Relaxed point defects in LaCaRu4Si4 (P4/mmm)

Each is one defect in a periodic cell, named by the atoms that it adds and removes. Nearby atoms may have rearranged, and its site needn't be the most stable one. Unless it was free, the lattice is the bulk crystal's, which may come from another functional.

One Ca vacancy (Ca4La5Ru20Si20), relaxed in r2SCAN:
49
Lattice="-4.2177 -8.4354 0 -8.4354 4.2177 0 8.4354 4.2177 -9.7744" pbc="T T T"
La 4.218 4.215 -9.773
Si 2.125 -2.111 -8.352
Si -2.109 2.109 -8.371
Si -2.108 -2.093 -8.347
Si 2.091 2.111 -8.348
Si 6.325 2.091 -8.346
Ru 2.114 -4.226 -7.284
Ru -4.218 -2.109 -7.275
Ru 0.008 -2.105 -7.285
Ru -2.106 0.017 -7.282
Ru 2.111 0 -7.28
Ru -4.202 2.107 -7.288
Ru -0.017 2.111 -7.284
Ru 4.209 2.105 -7.281
Ru -2.109 4.201 -7.282
Ru 2.106 4.226 -7.28
Si 0.001 -4.216 -6.215
Si -4.208 0.009 -6.195
Si -0.004 0.008 -6.198
Si -4.211 4.207 -6.198
Si -0.009 4.21 -6.194
Ca -6.332 -2.123 -4.887
Ca -2.103 -2.095 -4.887
Ca -6.313 2.105 -4.888
Ca 2.096 2.113 -4.887
Si -4.227 -4.226 -3.579
Si -0.001 -4.219 -3.56
Si -4.209 0.008 -3.581
Si -0.007 0.011 -3.576
Si -4.213 4.209 -3.576
Ru -6.329 -4.235 -2.493
Ru -2.114 -4.209 -2.491
Ru -8.443 -2.113 -2.489
Ru -4.217 -2.109 -2.5
Ru 0.009 -2.105 -2.493
Ru -6.323 -0.008 -2.494
Ru -2.108 0.017 -2.492
Ru -4.2 2.107 -2.491
Ru -0.015 2.111 -2.486
Ru -6.328 4.218 -2.495
Si -10.56 -2.107 -1.423
Si -6.327 -2.125 -1.428
Si -2.107 -2.091 -1.429
Si -6.309 2.106 -1.427
Si -2.109 2.108 -1.404
La -8.435 -4.218 0
La -4.219 -4.214 0
La -8.435 0.002 -0.002
La -8.434 4.214 0

One La vacancy (Ca5La4Ru20Si20), relaxed in r2SCAN:
49
Lattice="-4.2177 -8.4354 0 -8.4354 4.2177 0 8.4354 4.2177 -9.7744" pbc="T T T"
La 4.214 -0.021 -9.772
Si -2.118 -2.098 -8.387
Si 2.12 -2.123 -8.388
Si -2.123 2.1 -8.391
Si 6.342 2.118 -8.389
Si 2.11 2.11 -8.346
Ru 2.127 -4.222 -7.3
Ru -4.215 -2.092 -7.3
Ru 0.001 -2.11 -7.312
Ru -2.126 0.002 -7.303
Ru 2.101 -0.009 -7.3
Ru -4.219 2.092 -7.3
Ru -0.009 2.122 -7.302
Ru 4.228 2.096 -7.298
Ru -2.105 4.217 -7.31
Ru 2.123 4.226 -7.295
Si 0.029 -4.22 -6.219
Si -4.217 -0.002 -6.208
Si -0.025 0.002 -6.234
Si -4.217 4.192 -6.221
Si 0.003 4.244 -6.219
Ca -6.318 -2.105 -4.879
Ca -2.104 -2.097 -4.888
Ca 2.109 -2.109 -4.887
Ca -2.113 2.097 -4.887
Ca 2.1 2.105 -4.895
Si -4.22 -4.244 -3.556
Si -0.001 -4.192 -3.554
Si -0.001 0.002 -3.566
Si -4.247 4.22 -3.556
Si -4.192 -0.002 -3.54
Ru -6.34 -4.226 -2.479
Ru -2.112 -4.217 -2.465
Ru -8.446 -2.096 -2.476
Ru -4.209 -2.122 -2.473
Ru 0.001 -2.092 -2.475
Ru -6.319 0.009 -2.475
Ru -2.092 -0.002 -2.471
Ru -4.219 2.11 -2.462
Ru -0.003 2.092 -2.474
Ru -6.344 4.222 -2.474
Si -10.56 -2.118 -1.386
Si -6.328 -2.11 -1.429
Si -2.095 -2.1 -1.384
Si -6.338 2.123 -1.387
Si -2.099 2.098 -1.387
La -8.454 -4.211 0
La -8.431 0.021 -0.002
La -4.199 -0.007 0

One Ru vacancy (Ca5La5Ru19Si20), relaxed in r2SCAN:
49
Lattice="-4.2177 -8.4354 0 -8.4354 4.2177 0 8.4354 4.2177 -9.7744" pbc="T T T"
La -4.215 0.017 -9.759
La 4.215 -0.019 -9.758
Si -2.097 -2.123 -8.383
Si 2.097 2.121 -8.38
Si 6.326 2.11 -8.404
Si 2.136 -2.108 -8.283
Si -2.139 2.106 -8.281
Ru 2.108 -4.229 -7.284
Ru -4.215 -2.103 -7.311
Ru 0.015 -2.111 -7.278
Ru -2.101 -0.015 -7.279
Ru 2.104 0.011 -7.28
Ru -0.014 2.111 -7.277
Ru 4.215 2.104 -7.31
Ru -2.103 4.23 -7.288
Ru 2.11 4.217 -7.288
Si -4.216 -0.004 -6.253
Si -4.214 4.218 -6.256
Si -0.009 -4.226 -6.182
Si 0.002 -0.001 -6.162
Si 0.011 4.228 -6.184
Ca -6.328 -2.109 -4.876
Ca -2.111 -2.116 -4.873
Ca -6.306 2.106 -4.906
Ca -2.126 2.111 -4.911
Ca 2.112 2.113 -4.873
Si -4.218 -4.211 -3.575
Si -0.004 -4.219 -3.567
Si -4.214 0.007 -3.587
Si 0 -0.005 -3.571
Si -4.219 4.211 -3.585
Ru -6.326 -4.218 -2.485
Ru -2.114 -4.217 -2.473
Ru -8.439 -2.117 -2.488
Ru -4.215 -2.101 -2.491
Ru 0 -2.111 -2.478
Ru -6.324 0.002 -2.489
Ru -2.107 0.003 -2.481
Ru -4.213 2.108 -2.496
Ru 0.001 2.111 -2.501
Ru -6.327 4.216 -2.481
Si -10.554 -2.112 -1.424
Si -6.323 -2.108 -1.419
Si -2.11 -2.104 -1.405
Si -6.323 2.108 -1.413
Si -2.096 2.111 -1.429
La -8.433 -4.219 -0.016
La -8.432 -0.004 -0.022
La -4.22 0.005 -0.02

One Si vacancy (Ca5La5Ru20Si19), relaxed in r2SCAN:
49
Lattice="-4.2177 -8.4354 0 -8.4354 4.2177 0 8.4354 4.2177 -9.7744" pbc="T T T"
La 4.213 -4.217 -9.771
La -0.042 -0.005 -9.725
La 4.216 -0.035 -9.723
La 4.257 4.217 -9.714
La 0.008 4.256 -9.724
Si 2.106 2.106 -8.358
Si -2.11 -2.102 -8.341
Si 2.109 -2.111 -8.343
Si -2.113 2.11 -8.342
Si 6.332 2.103 -8.341
Ru 2.156 -4.225 -7.313
Ru -4.212 -2.058 -7.304
Ru 0 -2.11 -7.269
Ru -2.153 0.007 -7.308
Ru 2.089 0.002 -7.272
Ru -4.224 2.057 -7.306
Ru 0.003 2.129 -7.273
Ru 4.212 2.088 -7.277
Ru -2.109 4.216 -7.264
Ru 2.129 4.214 -7.277
Si 0.043 -4.227 -6.224
Si -0.042 0.009 -6.223
Si -4.228 4.173 -6.22
Si 0.009 4.26 -6.22
Ca -6.311 -2.097 -4.891
Ca -2.124 -2.092 -4.891
Ca -6.312 2.091 -4.891
Ca -2.123 2.097 -4.892
Ca 2.11 2.107 -4.877
Si -4.223 -4.22 -3.566
Si -0.003 -4.22 -3.566
Si 0.005 0 -3.557
Si -4.214 4.224 -3.565
Si -4.221 -0.004 -3.474
Ru -6.327 -4.214 -2.476
Ru -2.111 -4.218 -2.485
Ru -8.432 -2.109 -2.476
Ru -4.22 -2.112 -2.474
Ru -0.001 -2.111 -2.478
Ru -6.331 -0.005 -2.476
Ru -2.108 0.001 -2.476
Ru -4.218 2.111 -2.482
Ru 0.001 2.11 -2.476
Ru -6.325 4.217 -2.477
Si -10.538 -2.102 -1.408
Si -6.328 -2.113 -1.392
Si -2.112 -2.117 -1.408
Si -6.323 2.103 -1.408
Si -2.114 2.12 -1.406
